Relaxed structures from a DFT study of cyclo[C(CCH)CHCHCHCHCH] adsorbed on Mo(110) precovered with 10.7 O per nm²

They can include metastable forms and reference structures, such as a clean host or a free molecule. Learned potentials proposed many of the starting structures, and made any amorphous part.

A slab (C8H6Mo64O12), relaxed in rev-vdW-DF2 with the first 32 atoms held:
90
Lattice="10.9074 0 0 -3.6358 10.2836 0 0 0 25" pbc="T T F"
Mo 0 0 6
Mo 2.727 0 6
Mo 5.454 0 6
Mo 8.181 0 6
Mo -0.909 2.571 6
Mo 1.818 2.571 6
Mo 4.545 2.571 6
Mo 7.272 2.571 6
Mo -1.818 5.142 6
Mo 0.909 5.142 6
Mo 3.636 5.142 6
Mo 6.363 5.142 6
Mo -2.727 7.713 6
Mo 0 7.713 6
Mo 2.727 7.713 6
Mo 5.454 7.713 6
Mo 0.909 1.285 8.226
Mo 3.636 1.285 8.226
Mo 6.363 1.285 8.226
Mo 9.089 1.285 8.226
Mo 0 3.856 8.226
Mo 2.727 3.856 8.226
Mo 5.454 3.856 8.226
Mo 8.181 3.856 8.226
Mo -0.909 6.427 8.226
Mo 1.818 6.427 8.226
Mo 4.545 6.427 8.226
Mo 7.272 6.427 8.226
Mo -1.818 8.998 8.226
Mo 0.909 8.998 8.226
Mo 3.636 8.998 8.226
Mo 6.363 8.998 8.226
Mo 5.464 0.01 10.426
Mo 1.779 2.552 10.418
Mo 3.691 5.1 10.412
Mo 0.079 7.723 10.426
Mo 4.526 2.574 10.475
Mo 7.246 2.599 10.523
Mo 9.955 2.591 10.525
Mo -1.784 5.136 10.46
Mo 0.949 5.132 10.481
Mo 6.404 5.121 10.495
Mo -2.651 7.728 10.461
Mo 2.793 7.683 10.465
Mo 5.521 7.696 10.453
Mo -3.634 10.279 10.475
Mo -0.887 10.269 10.482
Mo 4.541 10.271 10.475
Mo 2.407 3.606 12.634
Mo 2.074 6.338 12.613
Mo -0.559 6.501 12.647
Mo 7.627 6.487 12.638
Mo 0.848 1.165 12.683
Mo 3.551 1.175 12.662
Mo 6.257 1.18 12.684
Mo 9.024 1.219 12.729
Mo 4.817 6.486 12.654
Mo 1.115 8.949 12.712
Mo 3.789 8.979 12.65
Mo 6.504 8.975 12.727
Mo 5 3.814 12.839
Mo -1.625 8.913 12.766
Mo -0.459 3.888 12.867
Mo 7.709 3.849 12.974
O 3.552 5.075 13.612
O -1.814 5.242 13.717
O 6.312 5.279 13.705
O 0.959 2.911 13.842
O 2.197 0.329 13.909
O 4.872 0.297 13.911
O 7.589 0.275 13.892
O 10.353 0.323 13.93
O 6.289 2.777 13.937
O 5.073 8.063 13.899
O 7.835 8.068 13.925
O 9.076 2.791 13.972
C 0.92 7.228 14.224
C -0.246 8.028 14.241
H -0.645 8.353 15.213
C 1.646 6.77 15.433
H 0.555 4.904 15.6
H 2.883 8.545 15.557
C 1.359 5.52 16.01
C 2.666 7.564 15.986
C 2.102 5.061 17.093
C 3.406 7.098 17.068
H 1.877 4.084 17.524
H 4.207 7.716 17.475
C 3.135 5.842 17.616
H 3.73 5.471 18.452

A slab (C8H6Mo64O12), relaxed in rev-vdW-DF2 with the first 32 atoms held:
90
Lattice="10.9074 0 0 -3.6358 10.2836 0 0 0 25" pbc="T T F"
Mo 0 0 6
Mo 2.727 0 6
Mo 5.454 0 6
Mo 8.181 0 6
Mo -0.909 2.571 6
Mo 1.818 2.571 6
Mo 4.545 2.571 6
Mo 7.272 2.571 6
Mo -1.818 5.142 6
Mo 0.909 5.142 6
Mo 3.636 5.142 6
Mo 6.363 5.142 6
Mo -2.727 7.713 6
Mo 0 7.713 6
Mo 2.727 7.713 6
Mo 5.454 7.713 6
Mo 0.909 1.285 8.226
Mo 3.636 1.285 8.226
Mo 6.363 1.285 8.226
Mo 9.089 1.285 8.226
Mo 0 3.856 8.226
Mo 2.727 3.856 8.226
Mo 5.454 3.856 8.226
Mo 8.181 3.856 8.226
Mo -0.909 6.427 8.226
Mo 1.818 6.427 8.226
Mo 4.545 6.427 8.226
Mo 7.272 6.427 8.226
Mo -1.818 8.998 8.226
Mo 0.909 8.998 8.226
Mo 3.636 8.998 8.226
Mo 6.363 8.998 8.226
Mo 6.335 5.15 10.442
Mo -2.729 7.727 10.435
Mo 2.715 0.013 10.454
Mo 5.447 0.009 10.488
Mo 8.153 0.02 10.459
Mo 10.895 0.015 10.455
Mo 1.806 2.58 10.483
Mo 4.532 2.569 10.456
Mo 7.245 2.59 10.496
Mo 9.955 2.6 10.49
Mo 0.867 5.174 10.477
Mo 3.609 5.154 10.452
Mo 9.046 5.17 10.501
Mo -0.029 7.733 10.497
Mo 2.688 7.744 10.46
Mo 5.436 7.728 10.462
Mo 2.594 3.877 12.65
Mo 4.484 6.44 12.592
Mo 6.325 9.078 12.561
Mo 3.586 1.343 12.721
Mo 6.292 1.332 12.737
Mo 9.074 1.324 12.739
Mo 0.858 1.379 12.659
Mo -0.12 3.946 12.713
Mo 5.309 3.908 12.722
Mo -1.031 6.525 12.75
Mo 1.762 6.452 12.739
Mo 7.139 6.507 12.707
Mo 3.608 9.008 12.734
Mo -1.91 9.105 12.716
Mo 0.827 9.072 12.725
Mo 8.004 3.951 12.77
O -0.434 2.259 13.888
O 2.24 2.279 13.873
O 4.956 2.298 13.928
O 7.74 2.254 13.898
O 1.369 4.814 13.893
O -1.415 4.859 13.895
O 3.208 7.346 13.863
O 0.413 7.413 13.889
O -2.465 7.553 13.903
O 2.281 9.945 13.897
O 5.106 9.899 13.87
O -0.539 10.006 13.905
C 6.723 4.85 14.251
C 5.583 5.675 14.294
H 7.165 4.532 15.208
C 5.007 6.076 15.603
H 6.136 7.918 15.718
H 3.751 4.318 15.765
C 4.055 5.26 16.23
C 5.394 7.28 16.205
C 3.492 5.655 17.442
C 4.828 7.668 17.417
H 2.745 5.019 17.919
H 5.129 8.611 17.874
C 3.872 6.86 18.034
H 3.419 7.172 18.976

A slab (C8H6Mo64O12), relaxed in rev-vdW-DF2 with the first 32 atoms held:
90
Lattice="10.9074 0 0 -3.6358 10.2836 0 0 0 25" pbc="T T F"
Mo 0 0 6
Mo 2.727 0 6
Mo 5.454 0 6
Mo 8.181 0 6
Mo -0.909 2.571 6
Mo 1.818 2.571 6
Mo 4.545 2.571 6
Mo 7.272 2.571 6
Mo -1.818 5.142 6
Mo 0.909 5.142 6
Mo 3.636 5.142 6
Mo 6.363 5.142 6
Mo -2.727 7.713 6
Mo 0 7.713 6
Mo 2.727 7.713 6
Mo 5.454 7.713 6
Mo 0.909 1.285 8.226
Mo 3.636 1.285 8.226
Mo 6.363 1.285 8.226
Mo 9.089 1.285 8.226
Mo 0 3.856 8.226
Mo 2.727 3.856 8.226
Mo 5.454 3.856 8.226
Mo 8.181 3.856 8.226
Mo -0.909 6.427 8.226
Mo 1.818 6.427 8.226
Mo 4.545 6.427 8.226
Mo 7.272 6.427 8.226
Mo -1.818 8.998 8.226
Mo 0.909 8.998 8.226
Mo 3.636 8.998 8.226
Mo 6.363 8.998 8.226
Mo 5.467 0.007 10.432
Mo -1.786 5.139 10.439
Mo 3.67 5.102 10.432
Mo 0.925 5.164 10.448
Mo 0.065 7.727 10.414
Mo 1.794 2.573 10.463
Mo 4.526 2.562 10.472
Mo 7.25 2.594 10.535
Mo 9.967 2.592 10.521
Mo 6.422 5.109 10.462
Mo -2.669 7.717 10.46
Mo 2.779 7.685 10.454
Mo 5.507 7.664 10.475
Mo -3.624 10.269 10.484
Mo -0.894 10.27 10.477
Mo 4.542 10.261 10.479
Mo 2.514 3.758 12.623
Mo 4.725 6.371 12.62
Mo -0.584 6.523 12.633
Mo 7.647 6.477 12.62
Mo 3.798 8.936 12.649
Mo 0.888 1.191 12.699
Mo 3.604 1.168 12.724
Mo 6.32 1.152 12.723
Mo 9.065 1.184 12.714
Mo 2.036 6.38 12.663
Mo 6.508 8.946 12.722
Mo 1.091 8.964 12.682
Mo 5.158 3.682 12.753
Mo -0.36 3.892 12.824
Mo -1.626 8.945 12.773
Mo 7.779 3.812 12.998
O 6.281 5.22 13.626
O -1.766 5.211 13.698
O 1.033 2.936 13.815
O 5.084 7.955 13.84
O 4.939 0.247 13.946
O 7.653 0.223 13.9
O 2.194 0.323 13.948
O 10.393 0.3 13.915
O 3.757 2.846 13.924
O 9.187 2.768 13.937
O 7.833 8.049 13.921
O 6.456 2.715 14.015
C 0.859 7.248 14.223
C -0.266 8.078 14.275
H 1.622 4.734 15.077
C 1.888 6.893 15.206
H -0.639 8.429 15.247
C 2.291 5.543 15.372
H 2.337 8.956 15.712
C 2.639 7.913 15.842
C 3.459 5.24 16.099
H 3.762 4.197 16.2
C 3.766 7.592 16.576
C 4.197 6.258 16.684
H 4.346 8.39 17.042
H 5.108 6.024 17.235

A slab (C8H6Mo64O12), relaxed in rev-vdW-DF2 with the first 32 atoms held:
90
Lattice="10.9074 0 0 -3.6358 10.2836 0 0 0 25" pbc="T T F"
Mo 0 0 6
Mo 2.727 0 6
Mo 5.454 0 6
Mo 8.181 0 6
Mo -0.909 2.571 6
Mo 1.818 2.571 6
Mo 4.545 2.571 6
Mo 7.272 2.571 6
Mo -1.818 5.142 6
Mo 0.909 5.142 6
Mo 3.636 5.142 6
Mo 6.363 5.142 6
Mo -2.727 7.713 6
Mo 0 7.713 6
Mo 2.727 7.713 6
Mo 5.454 7.713 6
Mo 0.909 1.285 8.226
Mo 3.636 1.285 8.226
Mo 6.363 1.285 8.226
Mo 9.089 1.285 8.226
Mo 0 3.856 8.226
Mo 2.727 3.856 8.226
Mo 5.454 3.856 8.226
Mo 8.181 3.856 8.226
Mo -0.909 6.427 8.226
Mo 1.818 6.427 8.226
Mo 4.545 6.427 8.226
Mo 7.272 6.427 8.226
Mo -1.818 8.998 8.226
Mo 0.909 8.998 8.226
Mo 3.636 8.998 8.226
Mo 6.363 8.998 8.226
Mo 0.953 5.138 10.401
Mo 0.008 7.715 10.433
Mo 2.714 0.022 10.453
Mo -0.856 2.542 10.482
Mo 1.813 2.559 10.507
Mo 4.54 2.573 10.479
Mo 7.296 2.552 10.483
Mo -1.79 5.133 10.453
Mo 3.663 5.129 10.459
Mo 6.384 5.112 10.459
Mo -2.697 7.701 10.467
Mo 2.735 7.694 10.464
Mo 5.497 7.67 10.484
Mo 4.548 10.238 10.451
Mo -3.602 10.262 10.542
Mo 1.816 10.281 10.475
Mo 8.304 3.663 12.617
Mo 0.085 3.998 12.617
Mo -0.799 6.419 12.593
Mo 1.89 6.511 12.64
Mo 0.988 9.052 12.629
Mo 9.047 0.967 12.667
Mo 6.39 1.233 12.741
Mo 3.631 1.301 12.69
Mo 5.548 3.8 12.728
Mo 2.799 3.932 12.72
Mo 7.389 6.233 12.715
Mo 4.649 6.364 12.722
Mo 3.727 8.916 12.697
Mo -1.695 8.992 12.722
Mo 6.497 8.783 12.776
Mo 0.688 1.465 13.123
O 9.822 2.656 13.674
O 7.646 0.249 13.942
O 4.924 0.337 13.881
O 2.166 0.379 13.856
O 4.092 2.949 13.893
O 6.911 2.871 13.889
O 5.993 5.428 13.929
O 3.155 5.577 13.894
O 5.006 7.997 13.923
O 2.234 8.106 13.865
O 10.358 0.156 13.964
O 1.355 3.166 13.954
C -1.953 7.162 14.187
C 7.782 7.913 14.267
C -1.211 6.388 15.201
H 0.526 7.688 15.251
H 7.353 8.145 15.254
H 8.102 4.936 15.488
C 0.112 6.73 15.56
C -1.773 5.199 15.733
C 0.872 5.876 16.367
C -1.017 4.374 16.552
H 1.903 6.143 16.6
C 0.316 4.695 16.848
H 9.449 3.454 16.937
H 0.916 4.019 17.458

A slab (C8H6Mo64O12), relaxed in rev-vdW-DF2 with the first 32 atoms held:
90
Lattice="10.9074 0 0 -3.6358 10.2836 0 0 0 25" pbc="T T F"
Mo 0 0 6
Mo 2.727 0 6
Mo 5.454 0 6
Mo 8.181 0 6
Mo -0.909 2.571 6
Mo 1.818 2.571 6
Mo 4.545 2.571 6
Mo 7.272 2.571 6
Mo -1.818 5.142 6
Mo 0.909 5.142 6
Mo 3.636 5.142 6
Mo 6.363 5.142 6
Mo -2.727 7.713 6
Mo 0 7.713 6
Mo 2.727 7.713 6
Mo 5.454 7.713 6
Mo 0.909 1.285 8.226
Mo 3.636 1.285 8.226
Mo 6.363 1.285 8.226
Mo 9.089 1.285 8.226
Mo 0 3.856 8.226
Mo 2.727 3.856 8.226
Mo 5.454 3.856 8.226
Mo 8.181 3.856 8.226
Mo -0.909 6.427 8.226
Mo 1.818 6.427 8.226
Mo 4.545 6.427 8.226
Mo 7.272 6.427 8.226
Mo -1.818 8.998 8.226
Mo 0.909 8.998 8.226
Mo 3.636 8.998 8.226
Mo 6.363 8.998 8.226
Mo 0.917 5.146 10.445
Mo 1.858 10.214 10.438
Mo -0.895 10.278 10.445
Mo 4.565 10.258 10.433
Mo 10.884 0.031 10.48
Mo 4.566 2.488 10.462
Mo 7.291 2.525 10.453
Mo 1.811 2.563 10.472
Mo 9.981 2.613 10.48
Mo 3.645 5.059 10.46
Mo 6.397 5.097 10.503
Mo 9.073 5.177 10.471
Mo 2.763 7.644 10.452
Mo 0.015 7.721 10.464
Mo 5.484 7.679 10.502
Mo 8.147 7.737 10.514
Mo 6.559 0.964 12.619
Mo 3.804 1.115 12.717
Mo 1 1.359 12.651
Mo 5.569 3.466 12.672
Mo 2.782 3.693 12.736
Mo 0.066 4.036 12.702
Mo 4.606 6.032 12.655
Mo 1.908 6.307 12.717
Mo -0.842 6.529 12.679
Mo 3.669 8.675 12.663
Mo 0.991 8.896 12.662
Mo -1.765 9.112 12.681
Mo 9.188 1.735 12.772
Mo 8.075 4.334 12.803
Mo 6.234 9.421 12.792
Mo 7.088 6.874 12.983
O 8.189 0.047 13.642
O 7.33 2.623 13.645
O 6.204 5.148 13.743
O 5.296 7.705 13.712
O 2.304 0.425 13.888
O 4.146 2.722 13.915
O 3.186 5.315 13.927
O 0.4 5.598 13.937
O 8.577 5.911 13.914
O 2.264 7.947 13.916
O -0.453 8.182 13.874
O 7.632 8.575 13.94
C -0.142 2.428 14.219
C 1.198 2.924 14.15
H 1.743 3.05 15.096
C 10.047 2.147 15.483
H 10.738 0.097 15.624
H 9.247 4.154 15.655
C 10.122 0.876 16.081
C 9.283 3.155 16.098
C 9.418 0.614 17.252
C 8.583 2.884 17.269
H 7.987 3.671 17.734
H 5.839 9.906 17.703
C 8.64 1.612 17.843
H 8.078 1.398 18.753

A slab (C8H6Mo64O12), relaxed in rev-vdW-DF2 with the first 32 atoms held:
90
Lattice="10.9074 0 0 -3.6358 10.2836 0 0 0 25" pbc="T T F"
Mo 0 0 6
Mo 2.727 0 6
Mo 5.454 0 6
Mo 8.181 0 6
Mo -0.909 2.571 6
Mo 1.818 2.571 6
Mo 4.545 2.571 6
Mo 7.272 2.571 6
Mo -1.818 5.142 6
Mo 0.909 5.142 6
Mo 3.636 5.142 6
Mo 6.363 5.142 6
Mo -2.727 7.713 6
Mo 0 7.713 6
Mo 2.727 7.713 6
Mo 5.454 7.713 6
Mo 0.909 1.285 8.226
Mo 3.636 1.285 8.226
Mo 6.363 1.285 8.226
Mo 9.089 1.285 8.226
Mo 0 3.856 8.226
Mo 2.727 3.856 8.226
Mo 5.454 3.856 8.226
Mo 8.181 3.856 8.226
Mo -0.909 6.427 8.226
Mo 1.818 6.427 8.226
Mo 4.545 6.427 8.226
Mo 7.272 6.427 8.226
Mo -1.818 8.998 8.226
Mo 0.909 8.998 8.226
Mo 3.636 8.998 8.226
Mo 6.363 8.998 8.226
Mo 0.927 5.133 10.45
Mo 3.671 5.116 10.422
Mo 2.745 7.699 10.446
Mo 5.469 0.005 10.453
Mo -0.902 2.561 10.478
Mo 1.846 2.559 10.47
Mo 4.563 2.558 10.468
Mo 7.275 2.57 10.482
Mo -1.814 5.129 10.46
Mo 6.384 5.128 10.47
Mo -2.679 7.683 10.502
Mo 0.043 7.68 10.47
Mo 5.472 7.69 10.473
Mo -0.866 10.249 10.499
Mo -3.601 10.257 10.489
Mo 4.556 10.277 10.48
Mo 0.011 3.716 12.633
Mo 2.714 3.774 12.634
Mo 1.95 6.358 12.633
Mo 4.62 6.472 12.639
Mo 3.769 9.029 12.639
Mo 0.983 1.163 12.711
Mo 3.717 1.209 12.721
Mo 9.172 1.229 12.739
Mo 6.428 1.267 12.721
Mo 8.22 3.801 12.727
Mo 5.441 3.866 12.743
Mo -0.782 6.277 12.74
Mo 7.382 6.373 12.72
Mo 1.086 8.953 12.701
Mo 6.5 8.967 12.712
Mo -1.633 8.86 12.788
O 2.295 0.268 13.907
O 5.035 0.273 13.919
O 7.739 0.318 13.907
O 10.483 0.297 13.929
O 1.323 2.869 13.854
O 4.019 2.919 13.88
O 6.787 2.912 13.904
O 9.549 2.88 13.909
O 8.698 5.444 13.922
O 5.862 5.518 13.876
O 7.783 8.029 13.909
O 5.007 8.065 13.853
C 0.788 7.148 14.207
C -0.326 7.99 14.269
H 1.688 4.68 15.054
C 1.835 6.848 15.191
C 2.316 5.522 15.348
H -0.694 8.322 15.253
H 2.161 8.93 15.721
C 2.52 7.904 15.841
C 3.491 5.281 16.084
H 3.856 4.256 16.178
C 3.66 7.642 16.58
C 4.165 6.334 16.682
H 4.189 8.468 17.058
H 5.087 6.149 17.234

A slab (Mo64O12), relaxed in rev-vdW-DF2 with the first 32 atoms held:
76
Lattice="10.9074 0 0 -3.6358 10.2836 0 0 0 25" pbc="T T F"
Mo 0 0 6
Mo 2.727 0 6
Mo 5.454 0 6
Mo 8.181 0 6
Mo -0.909 2.571 6
Mo 1.818 2.571 6
Mo 4.545 2.571 6
Mo 7.272 2.571 6
Mo -1.818 5.142 6
Mo 0.909 5.142 6
Mo 3.636 5.142 6
Mo 6.363 5.142 6
Mo -2.727 7.713 6
Mo 0 7.713 6
Mo 2.727 7.713 6
Mo 5.454 7.713 6
Mo 0.909 1.285 8.226
Mo 3.636 1.285 8.226
Mo 6.363 1.285 8.226
Mo 9.089 1.285 8.226
Mo 0 3.856 8.226
Mo 2.727 3.856 8.226
Mo 5.454 3.856 8.226
Mo 8.181 3.856 8.226
Mo -0.909 6.427 8.226
Mo 1.818 6.427 8.226
Mo 4.545 6.427 8.226
Mo 7.272 6.427 8.226
Mo -1.818 8.998 8.226
Mo 0.909 8.998 8.226
Mo 3.636 8.998 8.226
Mo 6.363 8.998 8.226
Mo 0.937 5.136 10.442
Mo 3.671 5.117 10.428
Mo 0.031 7.691 10.434
Mo 2.742 7.688 10.442
Mo -0.893 2.562 10.482
Mo 1.849 2.565 10.485
Mo 4.563 2.561 10.477
Mo 7.278 2.567 10.483
Mo -1.799 5.138 10.469
Mo 6.378 5.128 10.477
Mo -2.689 7.686 10.485
Mo 5.469 7.685 10.485
Mo -3.601 10.259 10.497
Mo -0.871 10.256 10.485
Mo 1.828 10.267 10.469
Mo 4.559 10.271 10.482
Mo 1.866 6.393 12.55
Mo 1.004 1.167 12.723
Mo 3.735 1.226 12.726
Mo 9.184 1.219 12.744
Mo 6.449 1.28 12.725
Mo 0.023 3.738 12.651
Mo 2.707 3.825 12.684
Mo 8.214 3.777 12.726
Mo -0.79 6.302 12.665
Mo 7.361 6.353 12.726
Mo 4.568 6.456 12.684
Mo -1.633 8.867 12.722
Mo 1.066 8.928 12.665
Mo 6.507 8.948 12.723
Mo 3.755 9.016 12.652
Mo 5.434 3.87 12.759
O 2.349 0.21 13.881
O 5.051 0.206 13.871
O 7.755 0.313 13.896
O 10.504 0.285 13.926
O 1.334 2.869 13.863
O 4.014 2.914 13.885
O 6.785 2.915 13.92
O 9.562 2.868 13.896
O 5.862 5.528 13.885
O 8.761 5.453 13.871
O 7.856 7.999 13.881
O 5.011 8.07 13.863
